Relaxed structures: InAs0.375P0.625/Si0.125Ge0.75Sn0.125 on In0.5Ga0.5As(110)

Each layer is strained to the substrate's lattice, and an alloy is one quasirandom cell.

Bulk InAs0.375P0.625, strained in its (110) plane (InAs0.375P0.625), relaxed in r2SCAN+rVV10:
{"group": "Pm", "cell": {"a": 8.526, "b": 8.3, "c": 11.738, "beta": 90.0}, "sites": [["As", "1a", 0.3726, 0, 0.6241], ["As", "1a", 0.3738, 0, 0.1284], ["As", "1a", 0.8771, 0, 0.6238], ["As", "1b", 0.373, 0.5, 0.6246], ["As", "2c", 0.6266, 0.252, 0.8789], ["In", "1a", 0.1195, 0, 0.2527], ["In", "1a", 0.1246, 0, 0.7551], ["In", "1a", 0.625, 0, 0.7487], ["In", "1a", 0.6308, 0, 0.2509], ["In", "1b", 0.1192, 0.5, 0.7509], ["In", "1b", 0.1248, 0.5, 0.2487], ["In", "1b", 0.6252, 0.5, 0.247], ["In", "1b", 0.6309, 0.5, 0.7445], ["In", "2c", 0.3696, 0.2557, 0.0001], ["In", "2c", 0.3745, 0.2504, 0.4915], ["In", "2c", 0.8757, 0.2555, 0.4954], ["In", "2c", 0.8802, 0.2503, 0.0041], ["P", "1a", 0.8766, 0, 0.128], ["P", "1b", 0.3735, 0.5, 0.1286], ["P", "1b", 0.8764, 0.5, 0.1284], ["P", "1b", 0.8772, 0.5, 0.6238], ["P", "2c", 0.1231, 0.2519, 0.878], ["P", "2c", 0.1234, 0.2518, 0.3741], ["P", "2c", 0.6268, 0.2518, 0.3739]]}

Bulk Si0.125Ge0.75Sn0.125, strained in its (110) plane (24 Ge, 4 Si and 4 Sn atoms), relaxed in r2SCAN+rVV10:
32
Lattice="8.3 0 0 0 11.738 0 0 0 8.0373" pbc="T T T"
Ge 6.288 4.514 0.899
Ge 4.137 5.806 0.914
Ge 4.132 11.611 0.91
Sn 0.022 0.022 1.002
Ge 2.008 4.439 0.983
Si 0.01 5.931 0.998
Ge 2.118 10.179 0.961
Ge 6.185 10.201 0.98
Sn 4.058 1.415 3.008
Sn 6.321 2.997 3.022
Si 0.006 7.33 2.991
Sn 4.147 7.328 3.037
Ge 1.971 8.812 3.022
Ge 6.333 8.805 3.027
Si 0.103 1.498 3.114
Ge 1.98 3.028 3.061
Ge 0.025 0.029 5.037
Ge 0.036 5.906 5.029
Ge 6.274 10.274 5.043
Si 2.049 4.432 5.052
Ge 6.236 4.511 5.124
Ge 4.099 5.776 5.117
Ge 2.036 10.252 5.063
Ge 4.14 11.62 5.11
Ge 0.001 1.572 6.949
Ge 4.145 1.467 7.029
Ge 2.059 2.961 6.995
Ge 6.235 2.954 7.017
Ge 4.128 7.324 7.012
Ge 2.065 8.738 7.02
Ge 6.235 8.739 7.016
Ge 0.019 7.337 7.055

A superlattice of the two layers (12 As, 48 Ge, 32 In, 20 P, 8 Si and 8 Sn atoms), relaxed in r2SCAN:
128
Lattice="8.3 0 0 0 11.738 0 0 0 33.1258" pbc="T T T"
As 2.087 4.299 0.974
P 6.218 4.277 1.007
In 8.249 5.836 1.019
P 2.079 10.118 0.978
P 6.22 10.105 0.961
In 4.152 11.638 0.972
In 8.297 11.615 0.97
In 4.206 5.866 1.059
In 2.076 2.781 3.131
In 6.225 2.834 3.112
In 2.074 8.642 3.093
In 6.226 8.696 3.142
As 4.17 1.253 3.207
As 8.281 1.254 3.191
P 4.167 7.205 3.222
P 8.283 7.195 3.187
As 2.074 4.255 5.293
As 6.226 4.256 5.306
In 8.298 5.821 5.339
As 2.073 10.076 5.298
P 6.228 10.075 5.308
In 4.152 5.815 5.351
In 4.196 11.581 5.397
In 8.254 11.587 5.384
In 2.075 2.732 7.429
In 6.227 8.664 7.435
P 4.165 1.284 7.488
P 8.286 1.287 7.473
In 6.226 2.776 7.472
P 4.164 7.196 7.478
P 8.287 7.189 7.486
In 2.073 8.621 7.472
P 6.226 4.267 9.533
P 2.072 10.084 9.544
In 8.299 11.542 9.535
As 2.075 4.256 9.557
In 4.193 5.769 9.581
In 8.257 5.773 9.606
P 6.228 10.079 9.554
In 4.152 11.538 9.556
In 6.225 2.834 11.613
In 2.07 8.647 11.641
As 4.169 1.256 11.732
As 8.282 1.257 11.703
In 2.075 2.786 11.707
P 4.164 7.214 11.685
P 8.286 7.193 11.745
In 6.229 8.694 11.699
As 6.209 4.245 13.795
In 4.154 5.817 13.814
As 2.081 10.064 13.843
As 2.091 4.251 13.86
In 8.296 5.785 13.898
P 6.22 10.048 13.868
In 4.199 11.585 13.942
In 8.251 11.561 13.891
P 8.292 1.386 15.912
In 6.222 2.866 16.022
P 4.156 7.164 15.989
In 2.086 8.648 16.038
In 6.219 8.696 16.039
P 4.157 1.3 16.068
In 2.078 2.847 16.076
P 0.001 7.182 16.089
Ge 6.306 4.642 17.958
Ge 4.137 5.879 17.963
Ge 4.131 11.693 18.013
Sn 0.029 0.107 18.084
Ge 1.982 4.558 18.089
Si 0.003 6.039 18.06
Ge 2.12 10.28 18.056
Ge 6.187 10.328 18.09
Sn 4.052 1.594 20.046
Si 0.007 7.485 20.034
Sn 6.322 3.159 20.095
Sn 4.144 7.486 20.052
Ge 1.966 8.964 20.123
Ge 6.336 8.952 20.122
Si 0.108 1.671 20.15
Ge 1.977 3.2 20.167
Ge 4.14 0.035 22.143
Ge 0.022 0.178 22.073
Si 2.048 4.587 22.145
Ge 4.099 5.928 22.15
Ge 0.033 6.051 22.075
Ge 2.036 10.403 22.149
Ge 6.272 10.421 22.123
Ge 6.234 4.657 22.207
Ge 0 1.714 23.999
Ge 4.144 1.613 24.073
Ge 2.057 3.107 24.073
Ge 6.235 3.098 24.102
Ge 0.015 7.489 24.099
Ge 4.128 7.477 24.057
Ge 2.063 8.891 24.103
Ge 6.234 8.894 24.094
Ge 4.132 0.022 25.995
Ge 6.288 4.659 26.027
Ge 4.136 5.953 26.002
Sn 0.021 0.169 26.101
Ge 2.003 4.593 26.085
Si 0.007 6.081 26.076
Ge 2.12 10.325 26.087
Ge 6.182 10.347 26.098
Sn 4.054 1.574 28.083
Si 0.007 7.475 28.059
Sn 4.149 7.454 28.143
Ge 1.975 8.949 28.146
Ge 6.33 8.943 28.141
Si 0.104 1.664 28.206
Ge 1.98 3.19 28.16
Sn 6.316 3.156 28.173
Ge 0.024 0.196 30.121
Ge 0.041 6.074 30.089
Ge 6.278 10.456 30.13
Ge 4.142 0.042 30.18
Si 2.037 4.588 30.156
Ge 2.034 10.423 30.17
Ge 6.252 4.676 30.292
Ge 4.097 5.929 30.257
Ge 2.057 3.006 32.014
Ge 0.001 1.605 32.128
Ge 4.149 1.609 32.095
Ge 6.241 3.025 32.13
Ge 0.006 7.486 32.098
Ge 4.143 7.505 32.14
Ge 2.059 8.877 32.107
Ge 6.242 8.881 32.06
